Relaxed structures from a DFT study of these cases:
- MoF6 adsorbed on a full inhibitor layer of aniline (bound by aniline → C6H6N* + ½ H2; 4.5 per nm²) on bare TiN(100)
- the reaction MoF6 → MoF5* + F* at a full inhibitor layer of aniline (bound by aniline → C6H6N* + ½ H2; 4.5 per nm²) on bare TiN(100)
- the reaction MoF6 → MoF6* (between the inhibitors) at a full inhibitor layer of aniline (bound by aniline → C6H6N* + ½ H2; 4.5 per nm²) on bare TiN(100)
- the reaction [C6H5N]H* + MoF6 → [C6H5N]MoF5* + HF at a full inhibitor layer of aniline (bound by aniline → C6H6N* + ½ H2; 4.5 per nm²) on bare TiN(100)
- MoF6 adsorbed on a full inhibitor layer of aniline (bound by aniline → C6H6N* + ½ H2; 4.5 per nm²), less one molecule per cell, on bare TiN(100)
- the reaction MoF6 → MoF5* + F* at a full inhibitor layer of aniline (bound by aniline → C6H6N* + ½ H2; 4.5 per nm²), less one molecule per cell, on bare TiN(100)
- the reaction MoF6 → MoF6* (between the inhibitors) at a full inhibitor layer of aniline (bound by aniline → C6H6N* + ½ H2; 4.5 per nm²), less one molecule per cell, on bare TiN(100)
- the reaction [C6H5N]H* + MoF6 → [C6H5N]MoF5* + HF at a full inhibitor layer of aniline (bound by aniline → C6H6N* + ½ H2; 4.5 per nm²), less one molecule per cell, on bare TiN(100)

They can include metastable forms and reference structures, such as a clean host or a free molecule. Learned potentials proposed many of the starting structures, and made any amorphous part.

A slab (C48F6H48MoN88Ti80), relaxed in r2SCAN+rVV10 with the first 80 atoms held:
271
Lattice="13.3585 0 0 0 13.3585 0 0 0 30" pbc="T T F"
N 0 0 6
N 6.679 0 6
Ti 4.676 0.668 6
Ti 11.355 0.668 6
N 2.672 1.336 6
N 9.351 1.336 6
Ti 0.668 2.004 6
Ti 7.347 2.004 6
N 5.343 2.672 6
N 12.023 2.672 6
Ti 3.34 3.34 6
Ti 10.019 3.34 6
N 1.336 4.008 6
N 8.015 4.008 6
Ti 6.011 4.676 6
Ti 12.691 4.676 6
N 4.008 5.343 6
N 10.687 5.343 6
Ti 2.004 6.011 6
Ti 8.683 6.011 6
N 0 6.679 6
N 6.679 6.679 6
Ti 4.676 7.347 6
Ti 11.355 7.347 6
N 2.672 8.015 6
N 9.351 8.015 6
Ti 0.668 8.683 6
Ti 7.347 8.683 6
N 5.343 9.351 6
N 12.023 9.351 6
Ti 3.34 10.019 6
Ti 10.019 10.019 6
N 1.336 10.687 6
N 8.015 10.687 6
Ti 6.011 11.355 6
Ti 12.691 11.355 6
N 4.008 12.023 6
N 10.687 12.023 6
Ti 2.004 12.691 6
Ti 8.683 12.691 6
Ti 0 0 8.112
Ti 6.679 0 8.112
N 4.676 0.668 8.112
N 11.355 0.668 8.112
Ti 2.672 1.336 8.112
Ti 9.351 1.336 8.112
N 0.668 2.004 8.112
N 7.347 2.004 8.112
Ti 5.343 2.672 8.112
Ti 12.023 2.672 8.112
N 3.34 3.34 8.112
N 10.019 3.34 8.112
Ti 1.336 4.008 8.112
Ti 8.015 4.008 8.112
N 6.011 4.676 8.112
N 12.691 4.676 8.112
Ti 4.008 5.343 8.112
Ti 10.687 5.343 8.112
N 2.004 6.011 8.112
N 8.683 6.011 8.112
Ti 0 6.679 8.112
Ti 6.679 6.679 8.112
N 4.676 7.347 8.112
N 11.355 7.347 8.112
Ti 2.672 8.015 8.112
Ti 9.351 8.015 8.112
N 0.668 8.683 8.112
N 7.347 8.683 8.112
Ti 5.343 9.351 8.112
Ti 12.023 9.351 8.112
N 3.34 10.019 8.112
N 10.019 10.019 8.112
Ti 1.336 10.687 8.112
Ti 8.015 10.687 8.112
N 6.011 11.355 8.112
N 12.691 11.355 8.112
Ti 4.008 12.023 8.112
Ti 10.687 12.023 8.112
N 2.004 12.691 8.112
N 8.683 12.691 8.112
Ti 4.71 0.633 10.225
Ti 11.387 0.653 10.216
N 9.36 1.331 10.242
Ti 0.668 2 10.248
Ti 7.353 2.013 10.221
N 5.336 2.674 10.243
N 12.018 2.681 10.241
Ti 3.303 3.344 10.232
Ti 9.99 3.358 10.215
N 8.02 4.008 10.245
Ti 6.058 4.688 10.22
Ti 12.743 4.686 10.231
N 4.007 5.34 10.245
N 10.688 5.345 10.248
Ti 1.963 5.99 10.213
Ti 8.638 6.008 10.215
Ti 4.701 7.338 10.215
Ti 11.369 7.337 10.219
N 2.677 8.012 10.236
N 9.347 8.01 10.238
Ti 0.662 8.673 10.225
Ti 7.33 8.681 10.236
N 12.017 9.362 10.242
Ti 3.357 10.048 10.211
Ti 9.985 10.03 10.223
Ti 6.051 11.351 10.241
Ti 12.715 11.378 10.242
N 10.677 12.024 10.241
Ti 1.971 12.7 10.234
Ti 8.636 12.687 10.225
N 0.001 0.006 10.26
N 6.683 0.004 10.258
N 2.681 1.33 10.251
N 1.337 3.995 10.261
N 6.674 6.684 10.255
N 13.354 6.684 10.251
N 5.343 9.353 10.265
N 1.343 10.683 10.27
N 8.016 10.68 10.258
N 4.015 12.026 10.251
Ti 2.651 1.324 12.246
Ti 9.354 1.356 12.229
Ti 5.363 2.669 12.219
Ti 12.039 2.674 12.226
Ti 3.991 5.337 12.228
Ti 10.684 5.352 12.234
Ti 2.659 8.014 12.208
Ti 9.33 8.012 12.239
Ti 12.033 9.348 12.224
Ti 10.668 12.024 12.231
N 4.67 0.685 12.316
N 11.322 0.675 12.307
N 7.37 2.031 12.288
N 10.042 3.343 12.317
N 6.009 4.672 12.332
N 2.014 6.013 12.315
N 8.695 6.02 12.308
N 4.631 7.331 12.3
N 11.316 7.351 12.309
N 0.681 8.7 12.328
N 7.339 8.655 12.324
N 3.347 10.01 12.26
N 10.031 10.015 12.325
Ti 1.39 10.69 12.336
N 6.038 11.347 12.296
Ti 4.034 12.032 12.338
N 2.005 12.689 12.323
N 0.664 2.001 12.377
N 3.356 3.325 12.353
N 12.682 4.683 12.353
Ti 5.32 9.333 12.372
N 12.689 11.351 12.36
N 8.684 12.71 12.378
Ti 8.066 4.001 12.548
Ti 6.637 6.649 12.538
Ti 13.337 6.684 12.472
Ti 6.726 0.027 12.578
Ti 1.373 4.009 12.604
Ti 8.023 10.665 12.562
Ti 13.286 13.322 12.593
H 9.799 8.416 14.272
F 4.146 11.954 14.259
H 10.089 2.124 14.425
N 13.256 7.026 14.417
F 5.017 9.355 14.359
N 13.051 0.001 14.527
N 6.487 0.295 14.485
H 5.484 0.477 14.508
N 8.194 4.045 14.484
N 1.435 4.207 14.548
N 6.464 6.706 14.478
N 8.042 10.489 14.492
H 11.507 11.121 14.529
H 5.198 4.307 14.596
H 0.347 7.915 14.616
H 1.11 5.158 14.731
H 3.003 7.842 14.714
H 12.069 4.641 14.775
H 7.649 4.845 14.805
H 6.883 7.59 14.77
H 0.289 0.758 14.863
H 2.53 1.788 14.871
N 2.343 10.412 14.912
H 7.398 11.172 14.895
H 2.068 12.048 15.098
C 9.198 8.453 15.183
F 2.129 12.999 15.238
C 9.739 2.405 15.415
H 8.877 12.819 15.4
C 5.26 4.848 15.535
C 8.4 9.584 15.458
C 11.817 11.481 15.507
C 8.77 3.412 15.56
C 12.047 5.302 15.636
C 5.865 6.118 15.574
C 12.62 6.58 15.55
C 12.625 12.629 15.613
C 1.691 3.568 15.744
C 2.557 8.108 15.671
C 6.916 0.258 15.795
C 2.264 2.292 15.796
Mo 4.047 10.528 15.772
H 9.993 6.592 15.878
C 2.065 9.42 15.872
F 5.77 11.287 15.868
C 9.425 7.474 16.14
C 8.162 13.099 16.165
H 11.049 1.022 16.374
H 5.058 1.047 16.527
C 10.309 1.797 16.519
H 10.805 9.892 16.522
H 3.041 6.223 16.558
H 12.975 8.401 16.623
C 11.42 10.775 16.636
H 4.415 3.242 16.661
C 4.84 4.233 16.707
C 2.614 7.205 16.714
C 12.596 7.39 16.697
C 6.024 0.646 16.812
C 5.921 6.771 16.817
H 6.311 7.775 16.85
C 7.975 9.743 16.797
C 8.398 3.771 16.873
H 11.216 3.828 16.917
C 11.583 4.836 16.854
C 12.99 13.039 16.915
H 0.247 0.566 17.026
H 2.945 0.67 17.015
C 2.523 1.665 17.011
C 1.38 4.188 16.972
H 7.655 4.548 17.013
H 0.925 5.168 16.967
F 4.651 9.379 17.13
H 7.385 10.606 17.055
F 3.561 11.762 17.109
C 1.583 9.771 17.155
H 1.222 10.78 17.31
C 8.963 7.637 17.438
C 8.455 12.889 17.503
C 9.922 2.151 17.805
C 8.283 8.807 17.764
H 9.414 12.458 17.767
C 4.968 4.866 17.938
C 12.125 6.916 17.906
C 11.797 11.192 17.908
C 8.954 3.136 17.97
C 11.632 5.619 17.999
C 5.492 6.155 17.977
C 2.193 7.594 17.98
C 12.579 12.338 18.035
C 6.33 0.45 18.143
C 2.215 2.296 18.209
C 1.637 3.562 18.177
H 9.143 6.867 18.176
C 1.668 8.867 18.197
C 7.545 13.225 18.498
H 10.362 1.654 18.661
H 4.647 4.361 18.84
H 2.282 6.895 18.803
H 12.139 7.568 18.773
H 7.932 8.97 18.778
H 11.473 10.637 18.78
H 5.61 0.733 18.903
H 11.275 5.222 18.942
H 5.564 6.695 18.916
H 8.625 3.419 18.964
H 12.881 12.69 19.016
H 1.374 4.069 19.1
H 2.413 1.799 19.152
H 1.345 9.163 19.188
H 7.787 13.053 19.54

A slab (C48F6H48MoN88Ti80, net moment 1 μB), relaxed in r2SCAN+rVV10 with the first 80 atoms held:
271
Lattice="13.3585 0 0 0 13.3585 0 0 0 30" pbc="T T F"
N 0 0 6
N 6.679 0 6
Ti 4.676 0.668 6
Ti 11.355 0.668 6
N 2.672 1.336 6
N 9.351 1.336 6
Ti 0.668 2.004 6
Ti 7.347 2.004 6
N 5.343 2.672 6
N 12.023 2.672 6
Ti 3.34 3.34 6
Ti 10.019 3.34 6
N 1.336 4.008 6
N 8.015 4.008 6
Ti 6.011 4.676 6
Ti 12.691 4.676 6
N 4.008 5.343 6
N 10.687 5.343 6
Ti 2.004 6.011 6
Ti 8.683 6.011 6
N 0 6.679 6
N 6.679 6.679 6
Ti 4.676 7.347 6
Ti 11.355 7.347 6
N 2.672 8.015 6
N 9.351 8.015 6
Ti 0.668 8.683 6
Ti 7.347 8.683 6
N 5.343 9.351 6
N 12.023 9.351 6
Ti 3.34 10.019 6
Ti 10.019 10.019 6
N 1.336 10.687 6
N 8.015 10.687 6
Ti 6.011 11.355 6
Ti 12.691 11.355 6
N 4.008 12.023 6
N 10.687 12.023 6
Ti 2.004 12.691 6
Ti 8.683 12.691 6
Ti 0 0 8.112
Ti 6.679 0 8.112
N 4.676 0.668 8.112
N 11.355 0.668 8.112
Ti 2.672 1.336 8.112
Ti 9.351 1.336 8.112
N 0.668 2.004 8.112
N 7.347 2.004 8.112
Ti 5.343 2.672 8.112
Ti 12.023 2.672 8.112
N 3.34 3.34 8.112
N 10.019 3.34 8.112
Ti 1.336 4.008 8.112
Ti 8.015 4.008 8.112
N 6.011 4.676 8.112
N 12.691 4.676 8.112
Ti 4.008 5.343 8.112
Ti 10.687 5.343 8.112
N 2.004 6.011 8.112
N 8.683 6.011 8.112
Ti 0 6.679 8.112
Ti 6.679 6.679 8.112
N 4.676 7.347 8.112
N 11.355 7.347 8.112
Ti 2.672 8.015 8.112
Ti 9.351 8.015 8.112
N 0.668 8.683 8.112
N 7.347 8.683 8.112
Ti 5.343 9.351 8.112
Ti 12.023 9.351 8.112
N 3.34 10.019 8.112
N 10.019 10.019 8.112
Ti 1.336 10.687 8.112
Ti 8.015 10.687 8.112
N 6.011 11.355 8.112
N 12.691 11.355 8.112
Ti 4.008 12.023 8.112
Ti 10.687 12.023 8.112
N 2.004 12.691 8.112
N 8.683 12.691 8.112
Ti 4.712 0.633 10.223
Ti 11.387 0.652 10.215
N 9.36 1.331 10.242
Ti 0.667 2 10.248
Ti 7.353 2.013 10.22
N 5.335 2.675 10.242
N 12.018 2.68 10.24
Ti 3.302 3.344 10.232
Ti 9.99 3.358 10.215
N 8.02 4.007 10.245
Ti 6.058 4.688 10.219
Ti 12.743 4.685 10.23
N 4.007 5.341 10.245
N 10.688 5.345 10.248
Ti 1.962 5.991 10.214
Ti 8.638 6.008 10.215
Ti 4.702 7.339 10.213
Ti 11.37 7.338 10.22
N 2.677 8.012 10.234
N 9.347 8.01 10.238
Ti 0.663 8.678 10.23
Ti 7.331 8.681 10.234
N 12.017 9.362 10.242
Ti 3.352 10.049 10.21
Ti 9.985 10.03 10.225
Ti 6.052 11.351 10.235
Ti 12.72 11.375 10.246
N 4.015 12.026 10.249
N 10.678 12.024 10.242
Ti 1.969 12.695 10.237
Ti 8.636 12.687 10.225
N 0.001 0.005 10.261
N 6.683 0.004 10.258
N 2.681 1.329 10.251
N 1.337 3.995 10.261
N 6.674 6.684 10.254
N 13.354 6.686 10.251
N 5.342 9.353 10.265
N 1.344 10.682 10.276
N 8.016 10.68 10.259
Ti 2.651 1.325 12.246
Ti 9.354 1.357 12.229
Ti 5.362 2.668 12.217
Ti 12.038 2.674 12.225
Ti 3.99 5.335 12.227
Ti 10.683 5.351 12.233
Ti 2.658 8.012 12.208
Ti 9.33 8.011 12.24
Ti 12.035 9.349 12.226
Ti 10.667 12.024 12.232
N 4.671 0.688 12.312
N 11.321 0.676 12.304
N 7.369 2.031 12.289
N 10.042 3.342 12.319
N 6.007 4.672 12.329
N 2.013 6.012 12.317
N 8.694 6.02 12.308
N 4.631 7.331 12.296
N 11.314 7.351 12.306
N 0.681 8.698 12.336
N 7.338 8.654 12.322
N 3.355 10.012 12.251
N 10.03 10.015 12.326
N 6.033 11.345 12.299
Ti 4.04 12.035 12.334
N 2.005 12.691 12.325
N 0.664 2.001 12.378
N 3.356 3.325 12.353
N 12.681 4.682 12.351
Ti 5.319 9.334 12.377
Ti 1.401 10.688 12.373
N 12.69 11.351 12.366
N 8.683 12.709 12.379
Ti 8.064 4.001 12.546
Ti 6.637 6.65 12.536
Ti 13.335 6.68 12.471
Ti 6.729 0.029 12.583
Ti 1.371 4.009 12.607
Ti 8.021 10.664 12.561
Ti 13.283 13.323 12.594
H 9.805 8.421 14.268
F 5.002 9.325 14.346
F 4.128 12.023 14.253
H 10.053 2.111 14.436
N 13.229 7.005 14.416
N 13.027 0.011 14.525
N 6.493 0.286 14.49
H 5.489 0.465 14.508
N 8.184 4.056 14.481
N 6.454 6.703 14.473
N 8.034 10.482 14.49
H 11.495 11.122 14.527
N 1.429 4.209 14.55
H 5.223 4.286 14.599
H 0.308 7.897 14.619
H 1.103 5.161 14.729
H 2.95 7.843 14.656
H 12.053 4.61 14.768
H 7.653 4.869 14.794
H 6.858 7.593 14.765
N 2.299 10.433 14.822
H 0.26 0.772 14.861
H 2.52 1.793 14.878
H 7.381 11.156 14.894
H 2.039 12.068 15.067
C 9.189 8.442 15.169
F 2.093 13.016 15.23
C 9.696 2.394 15.424
C 8.386 9.568 15.449
H 8.875 12.799 15.415
C 5.252 4.842 15.53
C 12.589 6.553 15.545
C 11.8 11.487 15.504
C 8.74 3.415 15.562
C 12.024 5.271 15.628
C 5.838 6.121 15.564
C 2.491 8.125 15.603
C 12.6 12.64 15.611
C 1.678 3.572 15.748
Mo 3.999 10.548 15.735
C 6.911 0.231 15.804
C 2.25 2.295 15.802
C 2.004 9.442 15.783
F 5.742 11.258 15.848
H 9.973 6.571 15.85
C 9.403 7.45 16.117
C 8.153 13.066 16.177
H 10.978 0.994 16.395
H 5.043 1.001 16.532
C 10.248 1.779 16.533
H 2.979 6.254 16.512
H 10.793 9.894 16.519
H 12.925 8.376 16.617
C 11.404 10.78 16.634
H 4.413 3.237 16.662
C 4.817 4.237 16.702
C 2.55 7.237 16.656
C 12.554 7.363 16.692
C 6.009 0.6 16.819
C 11.559 4.802 16.845
C 5.857 6.793 16.798
H 6.227 7.805 16.824
C 7.947 9.712 16.785
C 8.363 3.78 16.871
H 11.197 3.792 16.908
C 12.957 13.055 16.913
H 0.208 0.586 17.024
H 2.92 0.669 17.021
C 2.502 1.666 17.017
C 1.363 4.192 16.975
H 7.629 4.567 17.004
H 0.908 5.172 16.969
H 7.352 10.571 17.047
F 4.57 9.385 17.105
C 1.52 9.807 17.061
F 3.505 11.775 17.085
H 1.162 10.819 17.205
C 8.925 7.597 17.41
C 8.435 12.836 17.514
C 8.244 8.764 17.744
C 9.858 2.14 17.816
H 9.392 12.403 17.779
C 4.909 4.89 17.925
C 12.083 6.886 17.899
C 2.134 7.645 17.919
C 11.775 11.201 17.905
C 8.902 3.139 17.972
C 11.599 5.586 17.99
C 5.412 6.188 17.958
C 12.548 12.353 18.033
C 6.302 0.379 18.148
H 9.096 6.818 18.141
C 1.609 8.919 18.117
C 2.189 2.297 18.215
C 1.614 3.565 18.18
C 7.514 13.152 18.506
H 10.283 1.636 18.675
H 4.576 4.394 18.828
H 2.227 6.959 18.753
H 12.089 7.538 18.766
H 7.883 8.916 18.756
H 11.453 10.645 18.778
H 5.571 0.641 18.905
H 11.242 5.186 18.932
H 5.454 6.742 18.889
H 8.57 3.426 18.964
H 12.845 12.708 19.014
H 1.35 4.072 19.102
H 1.29 9.232 19.104
H 2.383 1.8 19.158
H 7.745 12.958 19.547

A slab (C48F5H47MoN88Ti80), relaxed in r2SCAN+rVV10 with the first 80 atoms held:
269
Lattice="13.3585 0 0 0 13.3585 0 0 0 30" pbc="T T F"
N 0 0 6
N 6.679 0 6
Ti 4.676 0.668 6
Ti 11.355 0.668 6
N 2.672 1.336 6
N 9.351 1.336 6
Ti 0.668 2.004 6
Ti 7.347 2.004 6
N 5.343 2.672 6
N 12.023 2.672 6
Ti 3.34 3.34 6
Ti 10.019 3.34 6
N 1.336 4.008 6
N 8.015 4.008 6
Ti 6.011 4.676 6
Ti 12.691 4.676 6
N 4.008 5.343 6
N 10.687 5.343 6
Ti 2.004 6.011 6
Ti 8.683 6.011 6
N 0 6.679 6
N 6.679 6.679 6
Ti 4.676 7.347 6
Ti 11.355 7.347 6
N 2.672 8.015 6
N 9.351 8.015 6
Ti 0.668 8.683 6
Ti 7.347 8.683 6
N 5.343 9.351 6
N 12.023 9.351 6
Ti 3.34 10.019 6
Ti 10.019 10.019 6
N 1.336 10.687 6
N 8.015 10.687 6
Ti 6.011 11.355 6
Ti 12.691 11.355 6
N 4.008 12.023 6
N 10.687 12.023 6
Ti 2.004 12.691 6
Ti 8.683 12.691 6
Ti 0 0 8.112
Ti 6.679 0 8.112
N 4.676 0.668 8.112
N 11.355 0.668 8.112
Ti 2.672 1.336 8.112
Ti 9.351 1.336 8.112
N 0.668 2.004 8.112
N 7.347 2.004 8.112
Ti 5.343 2.672 8.112
Ti 12.023 2.672 8.112
N 3.34 3.34 8.112
N 10.019 3.34 8.112
Ti 1.336 4.008 8.112
Ti 8.015 4.008 8.112
N 6.011 4.676 8.112
N 12.691 4.676 8.112
Ti 4.008 5.343 8.112
Ti 10.687 5.343 8.112
N 2.004 6.011 8.112
N 8.683 6.011 8.112
Ti 0 6.679 8.112
Ti 6.679 6.679 8.112
N 4.676 7.347 8.112
N 11.355 7.347 8.112
Ti 2.672 8.015 8.112
Ti 9.351 8.015 8.112
N 0.668 8.683 8.112
N 7.347 8.683 8.112
Ti 5.343 9.351 8.112
Ti 12.023 9.351 8.112
N 3.34 10.019 8.112
N 10.019 10.019 8.112
Ti 1.336 10.687 8.112
Ti 8.015 10.687 8.112
N 6.011 11.355 8.112
N 12.691 11.355 8.112
Ti 4.008 12.023 8.112
Ti 10.687 12.023 8.112
N 2.004 12.691 8.112
N 8.683 12.691 8.112
Ti 4.716 0.637 10.224
Ti 11.387 0.647 10.227
N 2.682 1.328 10.234
N 9.363 1.328 10.246
Ti 0.668 1.995 10.239
Ti 7.357 2.01 10.224
N 5.34 2.676 10.236
N 12.019 2.677 10.242
Ti 3.306 3.345 10.222
Ti 9.992 3.353 10.216
N 8.022 4.007 10.246
Ti 6.061 4.69 10.218
Ti 12.737 4.685 10.228
N 4.008 5.345 10.241
N 10.687 5.344 10.246
Ti 1.96 5.998 10.209
Ti 8.639 6.01 10.217
Ti 4.7 7.346 10.216
Ti 11.369 7.34 10.22
N 2.675 8.013 10.23
N 9.346 8.011 10.242
Ti 0.664 8.685 10.235
Ti 7.329 8.68 10.235
N 12.015 9.363 10.244
Ti 9.983 10.033 10.233
Ti 3.34 10.05 10.209
Ti 6.048 11.354 10.24
Ti 12.727 11.37 10.248
N 10.68 12.023 10.248
Ti 1.967 12.687 10.237
Ti 8.635 12.689 10.232
N 0.002 0.001 10.26
N 6.684 0.005 10.259
N 1.336 3.997 10.254
N 6.673 6.686 10.255
N 13.352 6.687 10.253
N 5.339 9.358 10.269
N 1.342 10.681 10.284
N 8.012 10.681 10.263
N 4.013 12.03 10.251
Ti 2.647 1.345 12.226
Ti 9.355 1.358 12.236
Ti 5.366 2.67 12.208
Ti 12.045 2.662 12.227
Ti 3.994 5.336 12.221
Ti 10.682 5.346 12.23
Ti 2.65 8.002 12.208
Ti 9.328 8.011 12.247
Ti 12.034 9.351 12.226
N 3.36 10.02 12.229
Ti 10.671 12.029 12.239
N 4.681 0.695 12.325
N 11.341 0.666 12.339
N 7.371 2.032 12.297
N 3.363 3.335 12.321
N 10.045 3.338 12.316
N 6.008 4.675 12.325
N 2.01 6.013 12.312
N 8.69 6.02 12.31
N 4.629 7.336 12.3
N 11.308 7.352 12.303
N 7.329 8.65 12.318
N 0.673 8.69 12.343
N 10.025 10.02 12.341
N 6.017 11.361 12.318
Ti 4.033 12.058 12.328
N 2.005 12.695 12.312
N 0.669 1.998 12.353
N 12.68 4.679 12.352
Ti 5.304 9.34 12.381
N 12.7 11.346 12.365
N 8.685 12.707 12.382
Ti 1.371 4.019 12.526
Ti 8.068 4.006 12.546
Ti 6.633 6.653 12.539
Ti 13.326 6.666 12.486
Ti 1.419 10.662 12.477
Ti 8.006 10.664 12.545
Ti 6.725 0.026 12.606
Ti 13.334 13.308 12.585
H 2.964 1.89 14.308
H 9.801 8.503 14.276
F 4.912 9.421 14.347
F 3.852 12.116 14.277
H 10.044 2.097 14.417
N 13.164 6.946 14.427
N 6.559 0.266 14.531
N 1.472 4.103 14.494
N 8.212 4.075 14.482
N 6.424 6.688 14.484
H 2.973 7.669 14.478
N 7.908 10.457 14.479
H 11.651 11.16 14.482
N 13.306 13.311 14.546
H 5.576 0.531 14.603
H 5.333 4.207 14.588
H 0.169 7.875 14.619
N 2.166 10.285 14.63
H 12.166 4.476 14.825
H 7.712 4.907 14.799
H 1.082 4.973 14.85
H 6.784 7.592 14.789
H 0.568 0.687 14.89
H 7.213 11.093 14.874
C 9.143 8.457 15.147
C 2.54 2.076 15.292
H 8.93 12.598 15.31
C 9.684 2.367 15.407
C 2.457 7.946 15.397
C 8.269 9.533 15.422
C 1.823 3.266 15.517
C 5.273 4.776 15.509
C 11.945 11.491 15.473
C 8.754 3.411 15.556
C 5.785 6.087 15.551
C 12.555 6.468 15.562
C 1.931 9.25 15.567
C 12.809 12.598 15.613
C 12.09 5.149 15.672
Mo 3.754 10.58 15.667
C 7.048 0.153 15.819
H 9.978 6.598 15.814
F 5.46 11.381 15.876
H 3.421 0.31 16.1
C 9.358 7.446 16.076
C 8.265 12.887 16.115
C 2.891 1.222 16.321
H 2.919 6.066 16.3
H 10.925 0.911 16.357
C 2.489 7.05 16.442
H 10.817 9.947 16.432
C 10.21 1.711 16.506
H 4.455 3.145 16.618
H 12.707 8.341 16.588
C 11.486 10.788 16.578
H 5.337 1.118 16.687
C 4.806 4.165 16.665
C 12.426 7.301 16.686
C 7.756 9.615 16.736
C 5.692 6.775 16.774
H 5.99 7.81 16.802
C 1.437 9.604 16.842
C 6.257 0.589 16.898
C 1.501 3.562 16.86
C 8.386 3.769 16.868
C 11.632 4.676 16.891
C 13.142 12.979 16.93
H 11.335 3.645 16.97
H 7.673 4.574 17.01
F 4.353 9.431 17.033
H 7.095 10.432 16.984
H 1.037 10.6 16.976
F 3.094 11.793 16.957
H 0.421 0.484 17.074
H 0.957 4.474 17.076
C 8.816 7.534 17.349
C 8.595 12.591 17.427
C 2.56 1.53 17.637
H 9.528 12.083 17.628
C 2.054 7.45 17.707
C 8.063 8.657 17.683
C 9.821 2.064 17.793
C 1.867 2.712 17.89
C 4.798 4.835 17.882
C 5.228 6.158 17.919
C 11.971 6.821 17.896
C 1.535 8.719 17.907
C 11.859 11.16 17.866
C 8.901 3.093 17.96
C 11.588 5.49 18.016
C 12.68 12.274 18.028
H 8.994 6.745 18.067
C 6.598 0.302 18.204
H 2.829 0.847 18.432
H 2.135 6.756 18.535
C 7.761 12.948 18.478
H 10.222 1.532 18.646
H 11.9 7.495 18.743
H 7.648 8.757 18.68
H 11.491 10.609 18.723
H 4.445 4.334 18.775
H 5.19 6.726 18.843
H 1.6 2.977 18.908
H 1.2 9.03 18.889
H 5.946 0.626 19.009
H 8.575 3.375 18.956
H 11.235 5.09 18.96
H 12.969 12.599 19.021
H 8.03 12.699 19.498
